Relaxed structures from a DFT study of HNMe2 adsorbed on bare bixbyite In2O3(111)

They can include metastable forms and reference structures, such as a clean host or a free molecule. Learned potentials proposed many of the starting structures, and made any amorphous part.

A slab (C2H7In48NO72), relaxed in r2SCAN+rVV10 with the first 40 atoms held:
130
Lattice="14.3236 0 0 -7.1618 12.4046 0 0 0 29" pbc="T T F"
O -0.072 6.263 5
O 1.769 9.211 5
O -1.705 9.331 5
O 3.417 6.011 5.369
O -3.668 6.436 5.37
O 0.243 12.359 5.369
O 10.505 0.03 5.508
O 8.788 2.981 5.468
O 1.933 3.287 5.507
O 5.347 3.3 5.468
O 7.343 6.12 5.468
O 9.039 9.083 5.508
In -0.003 8.268 5.784
In 6.966 1.944 5.857
In 9.152 5.06 5.857
In 5.36 5.396 5.857
In -1.804 5.543 5.966
In 3.259 8.071 5.965
In -1.462 11.191 5.966
In 10.611 2.016 6.104
In 3.6 2.203 6.105
In 1.517 5.307 6.093
In 7.268 8.181 6.105
In -3.327 8.433 6.094
In 1.802 11.065 6.093
In 0.326 2.225 6.333
In -5.4 11.005 6.333
In 5.066 11.575 6.333
O 1.904 0.682 6.372
O 12.775 1.308 6.37
O 6.798 10.41 6.373
O 5.116 0.781 6.595
O 11.085 4.04 6.595
O 5.277 7.579 6.595
O -0.346 4.232 6.854
O 3.665 9.989 6.854
O -3.326 10.585 6.854
O 1.596 7.308 7.069
O -1.633 7.364 7.07
O 0.03 10.133 7.069
O 7.218 2.193 7.959
O 5.463 5.042 7.95
O 8.804 5.149 7.956
O 10.517 1.813 8.232
O 3.469 2.383 8.233
O 7.493 8.205 8.233
O 1.922 4.87 8.372
O -3.909 8.296 8.372
O 1.977 11.65 8.363
O 0.309 1.994 8.47
O -5.597 11.137 8.469
O 5.283 11.681 8.467
In 5.61 7.126 8.745
In 2.042 0.823 8.826
In 5.346 1.288 8.753
In 12.584 1.361 8.824
In 10.525 3.985 8.751
In 6.85 10.218 8.832
In 7.16 4.13 8.971
In -0.011 4.151 8.986
In -3.581 10.333 8.975
In 3.58 10.341 8.967
In 1.725 6.911 9.131
In -2.043 7.43 9.124
In 0.304 10.456 9.113
In 8.715 1.142 9.19
In 3.791 4.283 9.177
In 8.971 6.977 9.185
O -0.329 6.276 9.529
O 1.879 9.015 9.455
O -1.567 9.521 9.491
O -1.94 3.396 9.573
O 5.181 9.03 9.582
O -3.255 12.376 9.581
O 6.823 0.058 9.712
O 10.84 5.883 9.702
O 3.823 6.451 9.682
O 5.512 3.112 9.983
O 8.865 3.215 9.99
O 7.101 6.068 9.984
O 1.62 0.896 10.878
O 12.715 0.955 10.878
O 7.124 10.542 10.883
O 0.329 4.037 11.109
O -3.844 10.088 11.096
O 3.498 10.684 11.09
O 9.032 0.682 11.347
O 3.237 4.226 11.338
O 9.195 7.486 11.347
O 1.611 6.97 11.449
O -1.91 7.577 11.643
In 2.101 9.099 11.588
In -1.771 9.655 11.621
O 0.359 10.251 11.599
In -0.298 6.043 11.712
In 7.045 0.078 11.84
In -1.547 2.952 11.832
In 10.703 6.057 11.828
In 3.723 6.266 11.802
In 5.355 9.607 11.859
In -3.843 12.237 11.854
In 11.052 0.19 11.984
In 1.792 2.726 11.957
In 8.618 9.481 11.98
In 8.95 2.866 12.09
In 5.158 3.207 12.079
In 7.347 6.323 12.084
In 14.316 0.001 12.167
O -2.006 4.936 12.424
O -1.888 11.583 12.447
O 6.964 2.141 12.48
O 8.951 4.962 12.483
O 5.523 5.289 12.478
O 3.813 8.244 12.468
O 3.65 1.834 12.581
O 10.885 2.234 12.598
O 6.915 8.313 12.586
O 0.058 2.011 12.953
O -5.465 11.341 12.953
O 5.385 11.46 12.956
N 0.087 6.117 14.012
H 1.888 5.04 14.077
H -0.043 8.212 14.148
H 0.411 4.04 14.2
H 1.604 7.549 14.203
H -0.881 5.967 14.289
C 0.88 4.981 14.502
C 0.574 7.399 14.534
H 0.976 4.993 15.592
H 0.556 7.426 15.628

A slab (C2H7In48NO72), relaxed in r2SCAN+rVV10 with the first 40 atoms held:
130
Lattice="14.3236 0 0 -7.1618 12.4046 0 0 0 29" pbc="T T F"
O -0.072 6.263 5
O 1.769 9.211 5
O -1.705 9.331 5
O 3.417 6.011 5.369
O -3.668 6.436 5.37
O 0.243 12.359 5.369
O 10.505 0.03 5.508
O 8.788 2.981 5.468
O 1.933 3.287 5.507
O 5.347 3.3 5.468
O 7.343 6.12 5.468
O 9.039 9.083 5.508
In -0.003 8.268 5.784
In 6.966 1.944 5.857
In 9.152 5.06 5.857
In 5.36 5.396 5.857
In -1.804 5.543 5.966
In 3.259 8.071 5.965
In -1.462 11.191 5.966
In 10.611 2.016 6.104
In 3.6 2.203 6.105
In 1.517 5.307 6.093
In 7.268 8.181 6.105
In -3.327 8.433 6.094
In 1.802 11.065 6.093
In 0.326 2.225 6.333
In -5.4 11.005 6.333
In 5.066 11.575 6.333
O 1.904 0.682 6.372
O 12.775 1.308 6.37
O 6.798 10.41 6.373
O 5.116 0.781 6.595
O 11.085 4.04 6.595
O 5.277 7.579 6.595
O -0.346 4.232 6.854
O 3.665 9.989 6.854
O -3.326 10.585 6.854
O 1.596 7.308 7.069
O -1.633 7.364 7.07
O 0.03 10.133 7.069
O 7.219 2.186 7.964
O 5.455 5.053 7.957
O 8.805 5.157 7.954
O 10.517 1.814 8.234
O 3.477 2.38 8.236
O 7.487 8.205 8.235
O 1.931 4.864 8.369
O -3.917 8.292 8.362
O 1.972 11.644 8.368
O 0.31 1.987 8.468
O -5.602 11.141 8.467
O 5.276 11.682 8.47
In 10.53 3.99 8.75
In 2.05 0.826 8.827
In 5.362 1.275 8.774
In 12.58 1.364 8.826
In 5.602 7.125 8.754
In 6.846 10.22 8.827
In -0.001 4.131 8.975
In 7.16 4.133 8.967
In -3.59 10.332 8.967
In 3.573 10.338 8.972
In 1.738 6.905 9.114
In -2.051 7.442 9.115
In 0.3 10.469 9.127
In 8.714 1.142 9.206
In 3.793 4.277 9.187
In 8.969 6.977 9.189
O -0.313 6.278 9.479
O 1.872 8.993 9.472
O -1.574 9.533 9.47
O -1.934 3.404 9.58
O 5.176 9.03 9.579
O -3.252 12.37 9.574
O 10.848 5.884 9.711
O 3.802 6.454 9.712
O 6.84 0.065 9.781
O 5.513 3.119 9.979
O 8.871 3.238 9.978
O 7.099 6.069 9.987
O 1.638 0.905 10.88
O 12.739 0.97 10.878
O 7.119 10.547 10.878
O 0.346 4.032 11.097
O -3.856 10.081 11.078
O 3.488 10.68 11.095
O 9.083 0.721 11.325
O 9.197 7.489 11.347
O 3.243 4.222 11.351
In -0.329 6.041 11.61
O 1.551 6.944 11.577
O -1.913 7.583 11.573
In 2.091 9.079 11.6
In -1.779 9.669 11.597
O 0.352 10.213 11.596
In 10.724 6.072 11.839
In 3.714 6.25 11.84
In -3.832 12.236 11.846
In -1.513 2.966 11.862
In 5.35 9.611 11.851
In 7.119 0.07 11.959
In 11.069 0.208 11.958
In 1.811 2.724 11.985
In 8.614 9.483 11.973
In 8.979 2.891 12.07
In 5.18 3.212 12.078
In 7.356 6.328 12.085
In 0.003 0.001 12.164
O -1.932 4.985 12.447
O -1.903 11.571 12.447
O 6.997 2.199 12.472
O 8.984 4.983 12.491
O 5.533 5.296 12.485
O 3.812 8.237 12.451
O 3.679 1.832 12.593
O 10.916 2.267 12.606
O 6.911 8.318 12.58
O -5.46 11.34 12.948
O 5.382 11.469 12.949
O 0.079 2.005 12.956
H 2.466 11.249 13.942
H 0.137 11.051 14.206
N 0.506 11.998 14.173
H 9.52 0.56 14.416
C 1.922 11.972 14.557
H 5.819 0.381 14.77
H 7.199 1.462 14.995
C 6.862 0.431 15.081
H 2.058 11.69 15.606
H 6.96 0.095 16.118

A slab (C2H7In48NO72), relaxed in r2SCAN+rVV10 with the first 40 atoms held:
130
Lattice="14.3236 0 0 -7.1618 12.4046 0 0 0 29" pbc="T T F"
O -0.072 6.263 5
O 1.769 9.211 5
O -1.705 9.331 5
O 3.417 6.011 5.369
O -3.668 6.436 5.37
O 0.243 12.359 5.369
O 10.505 0.03 5.508
O 8.788 2.981 5.468
O 1.933 3.287 5.507
O 5.347 3.3 5.468
O 7.343 6.12 5.468
O 9.039 9.083 5.508
In -0.003 8.268 5.784
In 6.966 1.944 5.857
In 9.152 5.06 5.857
In 5.36 5.396 5.857
In -1.804 5.543 5.966
In 3.259 8.071 5.965
In -1.462 11.191 5.966
In 10.611 2.016 6.104
In 3.6 2.203 6.105
In 1.517 5.307 6.093
In 7.268 8.181 6.105
In -3.327 8.433 6.094
In 1.802 11.065 6.093
In 0.326 2.225 6.333
In -5.4 11.005 6.333
In 5.066 11.575 6.333
O 1.904 0.682 6.372
O 12.775 1.308 6.37
O 6.798 10.41 6.373
O 5.116 0.781 6.595
O 11.085 4.04 6.595
O 5.277 7.579 6.595
O -0.346 4.232 6.854
O 3.665 9.989 6.854
O -3.326 10.585 6.854
O 1.596 7.308 7.069
O -1.633 7.364 7.07
O 0.03 10.133 7.069
O 7.218 2.187 7.963
O 5.453 5.052 7.958
O 8.805 5.157 7.954
O 10.515 1.815 8.235
O 3.48 2.381 8.237
O 7.487 8.204 8.235
O 1.932 4.864 8.37
O -3.918 8.291 8.361
O 1.973 11.644 8.367
O 0.31 1.988 8.467
O -5.603 11.141 8.466
O 5.276 11.682 8.469
In 2.049 0.827 8.824
In 5.364 1.274 8.776
In 12.58 1.365 8.824
In 10.529 3.989 8.751
In 5.601 7.125 8.754
In 6.846 10.22 8.827
In 0 4.133 8.975
In 7.159 4.134 8.967
In -3.591 10.331 8.966
In 3.573 10.336 8.971
In 1.739 6.905 9.114
In -2.051 7.442 9.115
In 0.3 10.468 9.128
In 8.711 1.14 9.204
In 3.794 4.275 9.191
In 8.969 6.977 9.189
O -0.312 6.28 9.48
O 1.875 8.991 9.472
O -1.575 9.532 9.468
O -1.934 3.405 9.579
O 5.177 9.03 9.579
O -3.255 12.37 9.57
O 10.848 5.884 9.712
O 3.802 6.453 9.714
O 6.841 0.066 9.781
O 5.518 3.115 9.988
O 8.867 3.237 9.98
O 7.099 6.07 9.987
O 1.635 0.908 10.877
O 12.74 0.971 10.875
O 7.119 10.547 10.878
O 0.345 4.035 11.096
O -3.857 10.079 11.076
O 3.488 10.679 11.094
O 9.081 0.721 11.324
O 9.197 7.488 11.348
O 3.244 4.223 11.352
In -0.329 6.043 11.612
O 1.55 6.947 11.582
O -1.912 7.585 11.576
In 2.093 9.081 11.602
In -1.78 9.67 11.595
O 0.355 10.22 11.577
In 10.724 6.072 11.839
In 3.715 6.248 11.841
In -3.835 12.241 11.839
In 11.071 0.206 11.95
In -1.514 2.967 11.86
In 5.352 9.611 11.851
In 7.132 0.042 11.966
In 1.81 2.727 11.984
In 8.614 9.484 11.973
In 8.972 2.89 12.07
In 5.186 3.204 12.086
In 7.356 6.328 12.086
In 0.003 0.003 12.163
O -1.933 4.986 12.448
O 3.814 8.236 12.449
O -1.905 11.58 12.422
O 6.999 2.181 12.516
O 8.983 4.982 12.491
O 5.536 5.292 12.486
O 3.674 1.834 12.59
O 10.913 2.267 12.601
O 6.912 8.319 12.581
O -5.459 11.342 12.946
O 5.382 11.471 12.947
O 0.076 2.007 12.955
H 2.509 11.399 14.129
H 9.607 0.78 14.199
N 0.567 12.208 14.233
H 7.293 0.669 14.545
H 0.302 10.145 14.477
C 1.997 12.26 14.571
H -1.164 11.119 14.689
C -0.097 11.073 14.894
H 2.16 12.215 15.652
H 0.088 11.081 15.972

A slab (C2H7In48NO72), relaxed in r2SCAN+rVV10 with the first 40 atoms held:
130
Lattice="14.3236 0 0 -7.1618 12.4046 0 0 0 29" pbc="T T F"
O -0.072 6.263 5
O 1.769 9.211 5
O -1.705 9.331 5
O 3.417 6.011 5.369
O -3.668 6.436 5.37
O 0.243 12.359 5.369
O 10.505 0.03 5.508
O 8.788 2.981 5.468
O 1.933 3.287 5.507
O 5.347 3.3 5.468
O 7.343 6.12 5.468
O 9.039 9.083 5.508
In -0.003 8.268 5.784
In 6.966 1.944 5.857
In 9.152 5.06 5.857
In 5.36 5.396 5.857
In -1.804 5.543 5.966
In 3.259 8.071 5.965
In -1.462 11.191 5.966
In 10.611 2.016 6.104
In 3.6 2.203 6.105
In 1.517 5.307 6.093
In 7.268 8.181 6.105
In -3.327 8.433 6.094
In 1.802 11.065 6.093
In 0.326 2.225 6.333
In -5.4 11.005 6.333
In 5.066 11.575 6.333
O 1.904 0.682 6.372
O 12.775 1.308 6.37
O 6.798 10.41 6.373
O 5.116 0.781 6.595
O 11.085 4.04 6.595
O 5.277 7.579 6.595
O -0.346 4.232 6.854
O 3.665 9.989 6.854
O -3.326 10.585 6.854
O 1.596 7.308 7.069
O -1.633 7.364 7.07
O 0.03 10.133 7.069
O 7.219 2.189 7.962
O 5.454 5.054 7.956
O 8.805 5.157 7.955
O 10.516 1.814 8.235
O 3.476 2.379 8.236
O 7.486 8.205 8.236
O 1.931 4.863 8.369
O -3.92 8.291 8.362
O 1.972 11.644 8.368
O 0.31 1.987 8.469
O -5.602 11.142 8.468
O 5.278 11.682 8.47
In 2.05 0.826 8.83
In 5.363 1.276 8.774
In 12.58 1.364 8.827
In 10.529 3.989 8.75
In 5.601 7.126 8.754
In 6.847 10.219 8.829
In -0.002 4.131 8.975
In 7.159 4.134 8.966
In -3.591 10.333 8.967
In 3.574 10.338 8.97
In 1.738 6.904 9.112
In -2.052 7.442 9.114
In 0.299 10.467 9.13
In 8.712 1.141 9.204
In 3.793 4.277 9.186
In 8.968 6.977 9.189
O -0.313 6.279 9.479
O 1.884 8.988 9.462
O -1.582 9.532 9.463
O -1.935 3.404 9.581
O 5.178 9.03 9.581
O -3.25 12.371 9.579
O 10.848 5.883 9.712
O 3.802 6.452 9.714
O 6.84 0.072 9.78
O 5.511 3.122 9.976
O 8.87 3.235 9.979
O 7.099 6.069 9.987
O 1.638 0.902 10.883
O 12.737 0.968 10.879
O 7.12 10.547 10.881
O 0.345 4.034 11.097
O -3.853 10.086 11.083
O 3.49 10.681 11.094
O 9.085 0.718 11.331
O 9.198 7.489 11.349
O 3.24 4.223 11.351
O 0.351 10.221 11.526
In -0.331 6.043 11.61
O 1.548 6.95 11.582
O -1.912 7.585 11.576
In 2.094 9.083 11.59
In -1.779 9.671 11.593
In 10.723 6.072 11.84
In 3.712 6.25 11.841
In -1.514 2.966 11.861
In 5.351 9.609 11.851
In -3.826 12.236 11.854
In 7.13 0.054 11.96
In 11.071 0.207 11.962
In 1.809 2.723 11.983
In 8.615 9.484 11.977
In 8.975 2.887 12.07
In 5.176 3.21 12.074
In 7.355 6.327 12.086
In 0.004 0.001 12.164
O -1.934 4.986 12.448
O 3.81 8.238 12.45
O 6.987 2.189 12.464
O 8.982 4.979 12.491
O 5.532 5.295 12.485
O -1.889 11.566 12.47
O 3.675 1.831 12.589
O 10.915 2.267 12.608
O 6.911 8.318 12.582
O 0.077 2.005 12.956
O -5.459 11.34 12.951
O 5.381 11.467 12.953
H 0.763 9.99 14.087
H 2.304 10.884 14.077
N 0.574 12.077 14.217
H 9.352 0.99 14.514
C 1.301 10.836 14.513
H -0.385 11.971 14.543
H 7.741 1.706 14.727
C 8.346 0.821 14.909
H 1.419 10.683 15.591
H 8.431 0.637 15.985
